Relaxed structures from a DFT study of these cases:
- bis(ethylcyclopentadienyl)ruthenium adsorbed on a full inhibitor layer of benzotriazole (bound by benzotriazole → C6H4N3* + ½ H2; 5.0 per nm²) on bare TiN(100)
- the reaction Ru(EtCp)2 → C14H17Ru* + H* (by C-H scission, on the surface's metal atoms; Ru(EtCp)2 = bis(ethylcyclopentadienyl)ruthenium) at a full inhibitor layer of benzotriazole (bound by benzotriazole → C6H4N3* + ½ H2; 5.0 per nm²) on bare TiN(100)
- the reaction [C6H4N3]* + Ru(EtCp)2 → EtCp* + [C6H4N3]Ru(EtCp)* (Ru(EtCp)2 = bis(ethylcyclopentadienyl)ruthenium) at a full inhibitor layer of benzotriazole (bound by benzotriazole → C6H4N3* + ½ H2; 5.0 per nm²) on bare TiN(100)
- bis(ethylcyclopentadienyl)ruthenium adsorbed on a full inhibitor layer of benzotriazole (bound by benzotriazole → C6H4N3* + ½ H2; 5.0 per nm²), less one molecule per cell, on bare TiN(100)
- the reaction Ru(EtCp)2 → C14H17Ru* + H* (by C-H scission, on the surface's metal atoms; Ru(EtCp)2 = bis(ethylcyclopentadienyl)ruthenium) at a full inhibitor layer of benzotriazole (bound by benzotriazole → C6H4N3* + ½ H2; 5.0 per nm²), less one molecule per cell, on bare TiN(100)
- the reaction [C6H4N3]* + Ru(EtCp)2 → EtCp* + [C6H4N3]Ru(EtCp)* (Ru(EtCp)2 = bis(ethylcyclopentadienyl)ruthenium) at a full inhibitor layer of benzotriazole (bound by benzotriazole → C6H4N3* + ½ H2; 5.0 per nm²), less one molecule per cell, on bare TiN(100)

They can include metastable forms and reference structures, such as a clean host or a free molecule. Learned potentials proposed many of the starting structures, and made any amorphous part.

A slab (C68H54N107RuTi80), relaxed in r2SCAN+rVV10 with the first 80 atoms held:
310
Lattice="13.3585 0 0 0 13.3585 0 0 0 32.5" pbc="T T F"
N 0 0 6
N 6.679 0 6
Ti 4.676 0.668 6
Ti 11.355 0.668 6
N 2.672 1.336 6
N 9.351 1.336 6
Ti 0.668 2.004 6
Ti 7.347 2.004 6
N 5.343 2.672 6
N 12.023 2.672 6
Ti 3.34 3.34 6
Ti 10.019 3.34 6
N 1.336 4.008 6
N 8.015 4.008 6
Ti 6.011 4.676 6
Ti 12.691 4.676 6
N 4.008 5.343 6
N 10.687 5.343 6
Ti 2.004 6.011 6
Ti 8.683 6.011 6
N 0 6.679 6
N 6.679 6.679 6
Ti 4.676 7.347 6
Ti 11.355 7.347 6
N 2.672 8.015 6
N 9.351 8.015 6
Ti 0.668 8.683 6
Ti 7.347 8.683 6
N 5.343 9.351 6
N 12.023 9.351 6
Ti 3.34 10.019 6
Ti 10.019 10.019 6
N 1.336 10.687 6
N 8.015 10.687 6
Ti 6.011 11.355 6
Ti 12.691 11.355 6
N 4.008 12.023 6
N 10.687 12.023 6
Ti 2.004 12.691 6
Ti 8.683 12.691 6
Ti 0 0 8.112
Ti 6.679 0 8.112
N 4.676 0.668 8.112
N 11.355 0.668 8.112
Ti 2.672 1.336 8.112
Ti 9.351 1.336 8.112
N 0.668 2.004 8.112
N 7.347 2.004 8.112
Ti 5.343 2.672 8.112
Ti 12.023 2.672 8.112
N 3.34 3.34 8.112
N 10.019 3.34 8.112
Ti 1.336 4.008 8.112
Ti 8.015 4.008 8.112
N 6.011 4.676 8.112
N 12.691 4.676 8.112
Ti 4.008 5.343 8.112
Ti 10.687 5.343 8.112
N 2.004 6.011 8.112
N 8.683 6.011 8.112
Ti 0 6.679 8.112
Ti 6.679 6.679 8.112
N 4.676 7.347 8.112
N 11.355 7.347 8.112
Ti 2.672 8.015 8.112
Ti 9.351 8.015 8.112
N 0.668 8.683 8.112
N 7.347 8.683 8.112
Ti 5.343 9.351 8.112
Ti 12.023 9.351 8.112
N 3.34 10.019 8.112
N 10.019 10.019 8.112
Ti 1.336 10.687 8.112
Ti 8.015 10.687 8.112
N 6.011 11.355 8.112
N 12.691 11.355 8.112
Ti 4.008 12.023 8.112
Ti 10.687 12.023 8.112
N 2.004 12.691 8.112
N 8.683 12.691 8.112
N 6.688 0.009 10.247
Ti 4.697 0.666 10.222
Ti 11.338 0.664 10.235
N 2.68 1.33 10.243
Ti 0.667 2.011 10.204
Ti 7.356 2.024 10.229
N 5.343 2.678 10.247
N 12.017 2.661 10.245
Ti 10.014 3.341 10.247
Ti 3.347 3.362 10.24
Ti 6.01 4.695 10.242
Ti 12.697 4.661 10.228
Ti 8.664 6.006 10.245
Ti 11.356 7.335 10.23
Ti 4.668 7.358 10.24
N 9.343 8.007 10.238
Ti 0.651 8.678 10.245
Ti 7.338 8.68 10.237
Ti 3.339 10.026 10.229
Ti 10.025 10.015 10.221
N 8.018 10.684 10.243
Ti 12.678 11.328 10.246
Ti 6.016 11.362 10.22
N 4.014 12.029 10.249
Ti 2.013 12.658 10.238
Ti 8.691 12.697 10.223
N 13.357 13.345 10.245
N 9.354 1.344 10.261
N 1.345 4.002 10.269
N 8.014 4.018 10.276
N 10.678 5.335 10.257
N 4.003 5.354 10.266
Ti 1.997 6.002 10.251
N 0.002 6.667 10.264
N 6.671 6.693 10.279
N 2.659 8.014 10.257
N 12.019 9.34 10.269
N 5.344 9.361 10.262
N 1.327 10.677 10.26
N 10.691 12.02 10.259
Ti 2.683 1.323 12.234
N 0.706 1.933 12.209
N 7.348 2.019 12.204
N 12.711 4.629 12.214
N 6.001 4.707 12.226
N 11.362 7.318 12.215
N 3.343 10.041 12.204
N 10.029 10.004 12.2
N 8.699 12.695 12.203
Ti 0.002 13.332 12.238
Ti 12.036 2.652 12.338
N 4.636 7.417 12.274
Ti 9.329 7.994 12.33
N 0.606 8.647 12.29
N 6.074 11.391 12.255
Ti 6.715 0.001 12.366
N 4.691 0.672 12.382
N 11.356 0.659 12.386
Ti 9.351 1.373 12.412
Ti 5.333 2.654 12.355
N 3.343 3.331 12.401
N 10.016 3.339 12.413
Ti 1.355 3.982 12.401
Ti 7.972 4.044 12.439
Ti 10.681 5.327 12.365
Ti 4.014 5.351 12.393
N 1.995 6.003 12.426
N 8.665 6.012 12.411
Ti 13.351 6.641 12.411
Ti 6.648 6.74 12.445
Ti 2.65 8.009 12.36
N 7.335 8.703 12.409
Ti 11.988 9.324 12.424
Ti 5.325 9.405 12.393
Ti 1.328 10.686 12.384
Ti 8.03 10.676 12.352
N 12.679 11.338 12.417
Ti 10.677 12.036 12.403
Ti 4.009 12.062 12.38
N 2.004 12.689 12.407
N 12.886 2.722 14.3
N 5.995 2.991 14.325
N 11.473 5.563 14.339
N 10.002 8.227 14.278
N 2.326 8.783 14.339
N 8.772 10.978 14.33
N 7.49 0.337 14.353
N 8.616 1.104 14.4
N 4.715 5.798 14.38
N 1.731 10.006 14.369
N 4.98 10.267 14.394
N 4.408 11.513 14.375
N 9.938 11.678 14.415
N 0.722 3.336 14.463
N 7.124 3.731 14.471
N 12.7 6.135 14.453
N 5.83 6.565 14.506
N 11.184 8.838 14.526
N 12.56 1.919 15.273
N 9.455 7.646 15.301
N 5.419 2.661 15.445
N 11.062 4.979 15.425
N 4.112 5.562 15.505
N 2.734 8.381 15.503
N 8.357 10.51 15.466
N 7.094 13.287 15.519
N 5.397 9.923 15.567
C 4.493 11.977 15.645
H 3.643 0.628 15.682
C 8.914 1.227 15.719
C 1.171 2.914 15.683
C 13.091 5.886 15.734
C 1.783 10.405 15.658
C 10.267 11.662 15.731
C 7.247 3.918 15.813
C 5.908 6.862 15.838
H 0.96 12.417 15.75
H 10.524 2.66 15.887
C 11.388 8.632 15.862
H 1.744 6.667 15.995
H 12.064 12.85 15.963
H 3.06 3.903 16.065
H 8.945 5.223 16.128
H 7.528 8.265 16.126
C 0.183 2.043 16.201
C 4.098 13.177 16.241
C 12.036 5.17 16.348
C 10.284 7.887 16.343
C 1.359 11.57 16.298
C 7.963 0.454 16.421
C 9.87 1.978 16.403
C 2.298 3.237 16.445
C 6.181 3.211 16.423
C 2.386 9.35 16.385
H 13.243 9.587 16.419
C 9.262 10.914 16.39
C 5.12 10.959 16.4
C 11.324 12.227 16.447
C 0.894 6.181 16.451
C 4.828 6.197 16.462
C 8.148 4.656 16.586
C 6.755 7.68 16.594
C 12.403 9.001 16.745
C 0.247 1.533 17.503
C 4.345 13.304 17.589
C 2.343 2.733 17.727
C 12.082 4.788 17.692
C 10.154 7.518 17.685
C 1.51 11.606 17.666
C 8.009 0.326 17.813
C 9.907 1.833 17.771
C 6.039 3.158 17.814
C 0.918 5.809 17.777
C 4.612 6.256 17.844
C 2.509 9.392 17.775
C 9.299 10.685 17.768
C 5.364 11.105 17.767
C 11.348 11.98 17.803
H 12.796 0.932 17.896
C 7.978 4.606 17.952
H 9.278 6.981 18.018
C 6.526 7.737 17.95
H 4.036 0.854 18.087
H 11.239 4.286 18.148
C 12.287 8.601 18.059
H 1.241 12.512 18.19
C 1.332 1.907 18.263
H 10.65 2.38 18.336
H 5.253 2.574 18.269
H 3.813 5.688 18.301
H 2.972 8.575 18.314
H 8.521 10.109 18.253
H 5.823 10.307 18.335
C 4.961 12.287 18.347
H 7.289 13.069 18.331
H 3.172 3.017 18.365
C 13.211 5.128 18.398
H 1.795 6.045 18.368
C 2.051 10.53 18.401
H 12.163 12.374 18.397
C 9.004 1.008 18.47
C 11.176 7.875 18.532
C 10.359 11.218 18.458
C 6.952 3.857 18.564
H 8.664 5.15 18.591
C 5.478 7.03 18.579
H 7.175 8.351 18.565
H 13.08 8.863 18.749
H 1.4 1.585 19.297
H 13.288 4.872 19.449
H 5.113 12.444 19.41
H 9.088 0.931 19.548
H 2.137 10.63 19.477
H 10.445 11.057 19.526
H 6.885 3.843 19.646
H 11.134 7.6 19.58
H 5.363 7.097 19.655
H 12.294 2.598 19.882
H 0.171 12.789 19.993
H 10.037 3.684 20.218
H 2.777 0.076 20.356
H 12.397 10.086 20.811
H 11.229 1.611 20.866
C 11.786 2.553 20.85
H 11.327 4.681 20.906
C 0.731 12.702 20.912
H 1.264 3.436 20.972
C 10.809 3.723 20.99
C 2.103 13.053 21.108
H 11.474 12.224 21.757
C 12.814 2.536 21.937
C 0.799 3.028 21.859
C 12.131 10.169 21.867
H 10.313 3.698 21.962
H 11.128 9.757 21.995
C 0.202 12.203 22.143
C 12.194 11.628 22.327
Ru 0.837 0.914 22.4
H 12.828 9.551 22.436
C 2.43 12.774 22.47
H 3.392 12.926 22.934
C 1.411 2.889 23.142
C 1.263 12.249 23.105
C 12.604 2.099 23.284
H 2.418 3.175 23.401
H 11.903 11.705 23.378
H 11.686 1.681 23.67
C 0.447 2.314 24.026
H 1.187 11.935 24.135
H 0.599 2.089 25.07

A slab (C68H54N107RuTi80), relaxed in r2SCAN+rVV10 with the first 80 atoms held:
310
Lattice="13.3585 0 0 0 13.3585 0 0 0 32.5" pbc="T T F"
N 0 0 6
N 6.679 0 6
Ti 4.676 0.668 6
Ti 11.355 0.668 6
N 2.672 1.336 6
N 9.351 1.336 6
Ti 0.668 2.004 6
Ti 7.347 2.004 6
N 5.343 2.672 6
N 12.023 2.672 6
Ti 3.34 3.34 6
Ti 10.019 3.34 6
N 1.336 4.008 6
N 8.015 4.008 6
Ti 6.011 4.676 6
Ti 12.691 4.676 6
N 4.008 5.343 6
N 10.687 5.343 6
Ti 2.004 6.011 6
Ti 8.683 6.011 6
N 0 6.679 6
N 6.679 6.679 6
Ti 4.676 7.347 6
Ti 11.355 7.347 6
N 2.672 8.015 6
N 9.351 8.015 6
Ti 0.668 8.683 6
Ti 7.347 8.683 6
N 5.343 9.351 6
N 12.023 9.351 6
Ti 3.34 10.019 6
Ti 10.019 10.019 6
N 1.336 10.687 6
N 8.015 10.687 6
Ti 6.011 11.355 6
Ti 12.691 11.355 6
N 4.008 12.023 6
N 10.687 12.023 6
Ti 2.004 12.691 6
Ti 8.683 12.691 6
Ti 0 0 8.112
Ti 6.679 0 8.112
N 4.676 0.668 8.112
N 11.355 0.668 8.112
Ti 2.672 1.336 8.112
Ti 9.351 1.336 8.112
N 0.668 2.004 8.112
N 7.347 2.004 8.112
Ti 5.343 2.672 8.112
Ti 12.023 2.672 8.112
N 3.34 3.34 8.112
N 10.019 3.34 8.112
Ti 1.336 4.008 8.112
Ti 8.015 4.008 8.112
N 6.011 4.676 8.112
N 12.691 4.676 8.112
Ti 4.008 5.343 8.112
Ti 10.687 5.343 8.112
N 2.004 6.011 8.112
N 8.683 6.011 8.112
Ti 0 6.679 8.112
Ti 6.679 6.679 8.112
N 4.676 7.347 8.112
N 11.355 7.347 8.112
Ti 2.672 8.015 8.112
Ti 9.351 8.015 8.112
N 0.668 8.683 8.112
N 7.347 8.683 8.112
Ti 5.343 9.351 8.112
Ti 12.023 9.351 8.112
N 3.34 10.019 8.112
N 10.019 10.019 8.112
Ti 1.336 10.687 8.112
Ti 8.015 10.687 8.112
N 6.011 11.355 8.112
N 12.691 11.355 8.112
Ti 4.008 12.023 8.112
Ti 10.687 12.023 8.112
N 2.004 12.691 8.112
N 8.683 12.691 8.112
N 6.688 0.009 10.246
Ti 4.696 0.665 10.223
Ti 11.337 0.664 10.235
N 2.68 1.33 10.243
Ti 0.667 2.011 10.204
Ti 7.356 2.023 10.229
N 5.342 2.678 10.246
N 12.016 2.661 10.243
Ti 10.013 3.341 10.246
Ti 3.347 3.363 10.242
Ti 6.009 4.695 10.242
Ti 12.696 4.662 10.227
Ti 8.664 6.006 10.244
Ti 11.357 7.335 10.231
Ti 4.668 7.358 10.24
N 9.344 8.007 10.238
Ti 0.653 8.679 10.248
Ti 7.339 8.68 10.236
Ti 3.338 10.027 10.231
Ti 10.026 10.014 10.223
N 8.018 10.684 10.242
Ti 12.68 11.327 10.249
Ti 6.015 11.362 10.221
Ti 2.013 12.657 10.241
Ti 8.692 12.697 10.222
N 13.357 13.344 10.246
N 9.354 1.343 10.261
N 1.345 4.003 10.267
N 8.013 4.019 10.274
N 10.677 5.335 10.256
N 4.002 5.354 10.267
Ti 1.997 6.003 10.251
N 0.002 6.668 10.264
N 6.671 6.693 10.278
N 2.659 8.015 10.257
N 12.02 9.34 10.27
N 5.343 9.361 10.261
N 1.327 10.678 10.265
N 4.015 12.029 10.252
N 10.692 12.019 10.259
Ti 2.682 1.323 12.236
N 0.705 1.93 12.206
N 7.35 2.018 12.203
N 12.709 4.629 12.211
N 6 4.707 12.225
N 11.363 7.316 12.216
N 3.342 10.043 12.206
N 10.03 10.002 12.201
N 8.7 12.695 12.202
Ti 0.001 13.333 12.24
Ti 12.029 2.653 12.333
N 4.637 7.416 12.273
Ti 9.33 7.995 12.331
N 0.608 8.649 12.297
Ti 8.028 10.675 12.35
N 6.074 11.392 12.254
Ti 6.717 0.002 12.365
N 4.691 0.673 12.383
N 11.355 0.66 12.385
Ti 9.351 1.375 12.413
Ti 5.331 2.653 12.352
N 3.342 3.331 12.402
N 10.015 3.34 12.411
Ti 1.352 3.984 12.396
Ti 7.971 4.047 12.434
Ti 10.68 5.328 12.365
Ti 4.016 5.354 12.395
N 1.994 6.003 12.426
N 8.665 6.013 12.411
Ti 13.349 6.639 12.41
Ti 6.65 6.743 12.441
Ti 2.649 8.011 12.36
N 7.336 8.703 12.409
Ti 11.991 9.324 12.423
Ti 5.327 9.402 12.389
Ti 1.333 10.688 12.396
N 12.68 11.339 12.42
Ti 10.676 12.036 12.399
Ti 4.013 12.062 12.386
N 2.005 12.69 12.412
N 7.497 0.338 14.346
N 12.873 2.725 14.292
N 6.003 2.98 14.319
N 11.475 5.55 14.343
N 10.009 8.223 14.281
N 2.339 8.782 14.338
N 8.771 10.977 14.328
N 8.622 1.108 14.41
N 0.709 3.341 14.437
N 4.731 5.801 14.383
N 1.751 10.008 14.401
N 4.991 10.254 14.382
N 4.425 11.502 14.383
N 9.941 11.671 14.405
N 7.122 3.735 14.458
N 12.702 6.122 14.451
N 5.842 6.576 14.504
N 11.195 8.826 14.526
N 12.581 1.893 15.255
N 9.47 7.63 15.301
N 5.46 2.611 15.443
N 11.078 4.948 15.425
N 4.152 5.538 15.514
N 2.757 8.346 15.485
N 5.41 9.887 15.548
N 8.372 10.495 15.465
N 7.107 13.252 15.498
C 1.201 2.885 15.625
H 3.673 0.597 15.739
C 8.921 1.196 15.734
C 13.109 5.854 15.723
C 1.815 10.371 15.705
C 10.292 11.632 15.713
C 4.514 11.943 15.662
C 7.268 3.899 15.799
C 5.94 6.85 15.839
H 10.525 2.634 15.95
C 11.413 8.599 15.857
H 0.99 12.377 15.879
H 12.111 12.788 15.922
H 3.089 3.889 15.967
H 1.769 6.624 15.962
H 8.924 5.26 16.099
H 7.542 8.275 16.123
C 0.237 1.992 16.151
C 2.353 3.196 16.35
C 12.064 5.127 16.338
C 10.31 7.853 16.338
C 4.125 13.133 16.281
C 7.974 0.397 16.413
C 9.871 1.935 16.444
C 6.231 3.155 16.416
C 0.925 6.135 16.425
C 2.42 9.292 16.395
H 13.277 9.534 16.405
C 5.139 10.909 16.397
C 9.294 10.881 16.379
C 1.392 11.511 16.392
C 11.374 12.168 16.414
C 4.879 6.163 16.47
C 8.158 4.656 16.564
C 6.788 7.668 16.595
C 12.439 8.949 16.733
C 0.365 1.43 17.425
C 2.46 2.642 17.606
C 4.376 13.231 17.631
C 12.133 4.72 17.675
C 0.97 5.741 17.744
C 10.195 7.463 17.676
C 8.022 0.22 17.799
H 12.942 0.804 17.833
C 9.9 1.754 17.81
C 6.124 3.069 17.809
C 2.552 9.286 17.785
C 9.357 10.627 17.751
C 5.383 11.026 17.768
C 1.54 11.496 17.763
C 11.43 11.889 17.763
C 8.011 4.585 17.93
C 4.69 6.19 17.857
H 9.319 6.925 18.011
C 6.586 7.694 17.956
C 12.336 8.531 18.043
C 1.485 1.777 18.144
H 11.3 4.2 18.132
H 4.072 0.769 18.151
H 3.315 2.91 18.215
H 8.585 10.051 18.244
H 5.374 2.444 18.271
H 3.908 5.601 18.318
H 1.858 5.963 18.322
H 3.022 8.451 18.291
H 5.837 10.213 18.318
H 12.272 12.246 18.343
H 1.253 12.372 18.33
H 7.312 12.934 18.294
H 10.628 2.298 18.402
C 13.271 5.053 18.371
C 10.443 11.131 18.425
C 4.985 12.197 18.37
C 9.009 0.891 18.479
C 11.228 7.802 18.517
C 2.09 10.396 18.454
C 7.027 3.789 18.551
H 8.679 5.155 18.564
C 5.562 6.958 18.591
H 7.238 8.305 18.571
H 13.135 8.782 18.73
H 1.614 1.396 19.151
H 0.005 4.789 19.418
H 5.138 12.335 19.435
H 2.179 10.452 19.533
H 10.553 10.941 19.486
H 9.101 0.771 19.552
H 6.98 3.759 19.634
H 11.198 7.509 19.56
H 5.47 7 19.671
H 11.337 0.432 19.793
H 12.74 2.735 19.876
H 10.048 4.479 20.086
H 9.09 6.753 20.515
C 11.945 0.777 20.616
H 12.714 11.067 20.568
C 12.68 2.003 20.665
H 8.556 2.371 21.038
C 10.079 4.899 21.096
H 7.991 5.508 21.116
H 11.062 5.365 21.208
C 8.98 5.953 21.251
C 12.572 10.981 21.648
H 10.635 11.943 21.715
C 12.134 0.079 21.853
C 13.338 2.067 21.935
C 9.128 2.613 21.923
H 12.181 9.983 21.857
C 9.938 3.785 22.083
H 0.195 11.068 22.119
Ru 11.191 2.014 22.233
H 9.009 6.401 22.246
C 11.624 12.068 22.166
H 0.611 2.87 22.284
C 13.001 0.882 22.664
C 9.214 1.831 23.118
H 11.492 11.963 23.246
H 8.719 0.889 23.301
C 10.517 3.722 23.393
H 13.334 0.634 23.661
H 11.187 4.457 23.816
C 10.076 2.52 24.029
H 10.351 2.187 25.019

A slab (C62H50N104RuTi80), relaxed in r2SCAN+rVV10 with the first 80 atoms held:
297
Lattice="13.3585 0 0 0 13.3585 0 0 0 32.5" pbc="T T F"
N 0 0 6
N 6.679 0 6
Ti 4.676 0.668 6
Ti 11.355 0.668 6
N 2.672 1.336 6
N 9.351 1.336 6
Ti 0.668 2.004 6
Ti 7.347 2.004 6
N 5.343 2.672 6
N 12.023 2.672 6
Ti 3.34 3.34 6
Ti 10.019 3.34 6
N 1.336 4.008 6
N 8.015 4.008 6
Ti 6.011 4.676 6
Ti 12.691 4.676 6
N 4.008 5.343 6
N 10.687 5.343 6
Ti 2.004 6.011 6
Ti 8.683 6.011 6
N 0 6.679 6
N 6.679 6.679 6
Ti 4.676 7.347 6
Ti 11.355 7.347 6
N 2.672 8.015 6
N 9.351 8.015 6
Ti 0.668 8.683 6
Ti 7.347 8.683 6
N 5.343 9.351 6
N 12.023 9.351 6
Ti 3.34 10.019 6
Ti 10.019 10.019 6
N 1.336 10.687 6
N 8.015 10.687 6
Ti 6.011 11.355 6
Ti 12.691 11.355 6
N 4.008 12.023 6
N 10.687 12.023 6
Ti 2.004 12.691 6
Ti 8.683 12.691 6
Ti 0 0 8.112
Ti 6.679 0 8.112
N 4.676 0.668 8.112
N 11.355 0.668 8.112
Ti 2.672 1.336 8.112
Ti 9.351 1.336 8.112
N 0.668 2.004 8.112
N 7.347 2.004 8.112
Ti 5.343 2.672 8.112
Ti 12.023 2.672 8.112
N 3.34 3.34 8.112
N 10.019 3.34 8.112
Ti 1.336 4.008 8.112
Ti 8.015 4.008 8.112
N 6.011 4.676 8.112
N 12.691 4.676 8.112
Ti 4.008 5.343 8.112
Ti 10.687 5.343 8.112
N 2.004 6.011 8.112
N 8.683 6.011 8.112
Ti 0 6.679 8.112
Ti 6.679 6.679 8.112
N 4.676 7.347 8.112
N 11.355 7.347 8.112
Ti 2.672 8.015 8.112
Ti 9.351 8.015 8.112
N 0.668 8.683 8.112
N 7.347 8.683 8.112
Ti 5.343 9.351 8.112
Ti 12.023 9.351 8.112
N 3.34 10.019 8.112
N 10.019 10.019 8.112
Ti 1.336 10.687 8.112
Ti 8.015 10.687 8.112
N 6.011 11.355 8.112
N 12.691 11.355 8.112
Ti 4.008 12.023 8.112
Ti 10.687 12.023 8.112
N 2.004 12.691 8.112
N 8.683 12.691 8.112
N 6.684 0.005 10.234
Ti 4.692 0.662 10.221
Ti 11.329 0.674 10.24
N 2.678 1.338 10.244
Ti 0.661 2.022 10.21
Ti 7.358 2.022 10.231
Ti 3.348 3.355 10.246
Ti 6.012 4.688 10.241
Ti 12.691 4.669 10.236
Ti 1.995 5.979 10.243
Ti 4.691 7.349 10.23
Ti 11.35 7.336 10.23
N 2.664 8.008 10.243
Ti 0.641 8.669 10.222
N 12.019 9.344 10.231
Ti 3.361 10.031 10.209
Ti 10.02 10.009 10.225
N 1.33 10.683 10.236
Ti 12.661 11.347 10.216
Ti 6.012 11.354 10.225
N 4.013 12.027 10.249
N 10.684 12.024 10.249
Ti 2.023 12.683 10.227
Ti 8.69 12.695 10.225
N 13.355 13.355 10.24
N 9.35 1.343 10.276
N 5.343 2.675 10.254
N 12.013 2.665 10.253
Ti 10.014 3.339 10.256
N 1.342 4 10.269
N 8.018 4.019 10.274
N 4.004 5.349 10.268
N 10.679 5.336 10.267
Ti 8.676 6.013 10.261
N 0.002 6.669 10.256
N 6.683 6.69 10.269
N 9.345 8.01 10.279
Ti 7.346 8.685 10.26
N 5.348 9.356 10.261
N 8.015 10.683 10.257
Ti 2.683 1.326 12.239
N 0.697 1.937 12.227
N 7.346 2.016 12.213
N 12.711 4.639 12.217
N 5.997 4.701 12.219
N 11.365 7.332 12.215
Ti 2.647 8.005 12.224
N 3.281 10.005 12.244
N 10.024 10.011 12.207
Ti 1.335 10.685 12.222
N 8.688 12.699 12.205
Ti 0.003 13.339 12.226
N 4.633 7.414 12.253
Ti 12.043 9.365 12.34
N 6.048 11.369 12.285
Ti 6.675 13.346 12.336
N 4.682 0.666 12.38
N 11.352 0.659 12.397
Ti 9.319 1.336 12.449
Ti 5.344 2.655 12.371
Ti 12.019 2.654 12.355
N 3.343 3.331 12.409
N 10.012 3.334 12.428
Ti 1.343 3.985 12.406
Ti 7.995 4.026 12.43
Ti 4.011 5.341 12.395
Ti 10.689 5.334 12.386
N 2.002 6.005 12.411
N 8.683 6.02 12.439
Ti -0.001 6.669 12.389
Ti 6.677 6.725 12.402
Ti 9.387 8.021 12.413
N 0.667 8.681 12.381
N 7.346 8.701 12.436
Ti 5.311 9.392 12.382
Ti 8.024 10.681 12.381
N 12.69 11.356 12.374
Ti 10.684 12.032 12.379
Ti 4.01 12.053 12.374
N 1.999 12.686 12.388
N 7.292 0.284 14.309
N 12.826 2.819 14.333
N 11.506 9.066 14.33
N 6.037 3.022 14.366
N 7.19 3.74 14.426
N 11.518 5.606 14.364
N 4.737 5.832 14.408
N 12.715 6.251 14.399
N 5.909 6.517 14.381
N 4.737 10.127 14.402
N 8.792 11.074 14.376
N 4.298 11.414 14.373
N 10.01 11.681 14.368
N 8.467 0.947 14.482
N 0.688 3.392 14.455
N 10.324 8.408 14.466
N 6.655 0.011 15.407
N 12.442 2.156 15.387
H 0.617 10.16 15.356
N 5.454 2.864 15.521
N 11.193 5.059 15.497
H 7.842 8.285 15.538
N 4.166 5.853 15.585
C 6.073 7.031 15.62
C 12.071 9.117 15.556
N 4.558 9.556 15.555
N 8.355 10.811 15.573
C 3.863 11.693 15.624
H 3.357 0.455 15.678
C 1.11 3.067 15.711
C 7.325 4.096 15.729
C 13.171 6.105 15.669
N 10.108 8.032 15.695
C 10.371 11.806 15.665
H 12.335 12.74 15.696
C 8.565 1.121 15.829
H 1.752 7.088 15.792
H 9.057 5.396 15.859
H 3.065 3.974 16.006
C 13.278 9.652 16.016
C 7.032 7.899 16.135
H 10.373 2.257 16.202
C 3.405 12.874 16.217
C 0.075 2.303 16.302
C 0.978 6.535 16.308
C 11.522 12.315 16.273
C 7.419 0.513 16.405
C 2.268 3.381 16.431
C 6.236 3.516 16.422
C 8.249 4.91 16.384
C 12.191 5.358 16.365
C 4.981 6.581 16.392
C 11.172 8.464 16.427
C 4.023 10.505 16.373
C 9.317 11.252 16.429
C 9.506 1.774 16.631
C 0.181 9.523 17.362
C 6.89 8.257 17.454
C 0.128 1.889 17.637
C 1.102 6.208 17.641
C 11.58 12.236 17.646
C 3.108 12.808 17.563
C 2.311 2.951 17.741
C 12.335 5.033 17.717
C 8.083 5.07 17.741
C 4.872 6.925 17.745
C 3.704 10.453 17.734
C 7.195 0.513 17.786
C 6.096 3.672 17.806
C 11.455 8.334 17.79
H 1.104 9.928 17.759
C 9.378 11.214 17.826
H 7.61 8.937 17.892
C 9.265 1.775 17.987
H 2.775 0.345 18.066
H 12.652 1.363 18.082
H 6.31 0.046 18.203
H 11.575 4.458 18.232
H 1.987 6.53 18.174
C 12.641 8.874 18.237
H 12.476 12.568 18.156
C 1.254 2.235 18.346
H 3.178 3.2 18.341
H 5.292 3.185 18.34
C 0.121 5.474 18.34
H 8.78 5.703 18.28
C 5.842 7.758 18.258
H 3.84 9.538 18.296
C 3.247 11.618 18.311
C 7.031 4.451 18.449
H 4.075 6.529 18.362
H 8.571 10.805 18.42
C 10.52 11.707 18.413
H 10.772 7.819 18.454
C 8.132 1.155 18.561
H 9.961 2.288 18.642
H 6.283 10.691 18.994
H 5.816 8.045 19.305
H 12.905 8.786 19.284
H 1.338 1.96 19.391
H 0.286 5.245 19.386
H 3.01 11.636 19.369
H 6.958 4.604 19.52
H 10.616 11.684 19.492
H 7.994 1.215 19.634
H 8.336 7.598 19.605
C 6.347 10.873 20.057
H 8.022 12.345 20.227
H 10.224 9.402 20.258
C 8.543 7.969 20.597
C 7.26 11.754 20.714
C 9.544 8.927 20.948
H 4.709 9.585 20.883
C 5.507 10.293 21.056
Ru 7.58 9.734 21.463
H 11.773 10.656 21.622
C 7.856 7.593 21.79
H 10.375 11.71 21.831
H 7.043 6.886 21.858
C 6.991 11.728 22.12
H 6.962 1.124 22.335
C 5.902 10.819 22.324
C 9.485 9.149 22.363
C 11.102 11.094 22.364
C 8.435 8.32 22.876
H 8.68 12.743 22.921
H 11.697 11.743 23.008
C 10.395 10.016 23.175
C 7.625 12.588 23.163
C 6.923 0.584 23.283
H 5.459 10.578 23.279
H 5.872 0.455 23.547
H 11.146 9.381 23.662
H 8.138 8.258 23.912
H 7.393 1.206 24.048
H 9.818 10.475 23.984
H 7.597 12.069 24.126
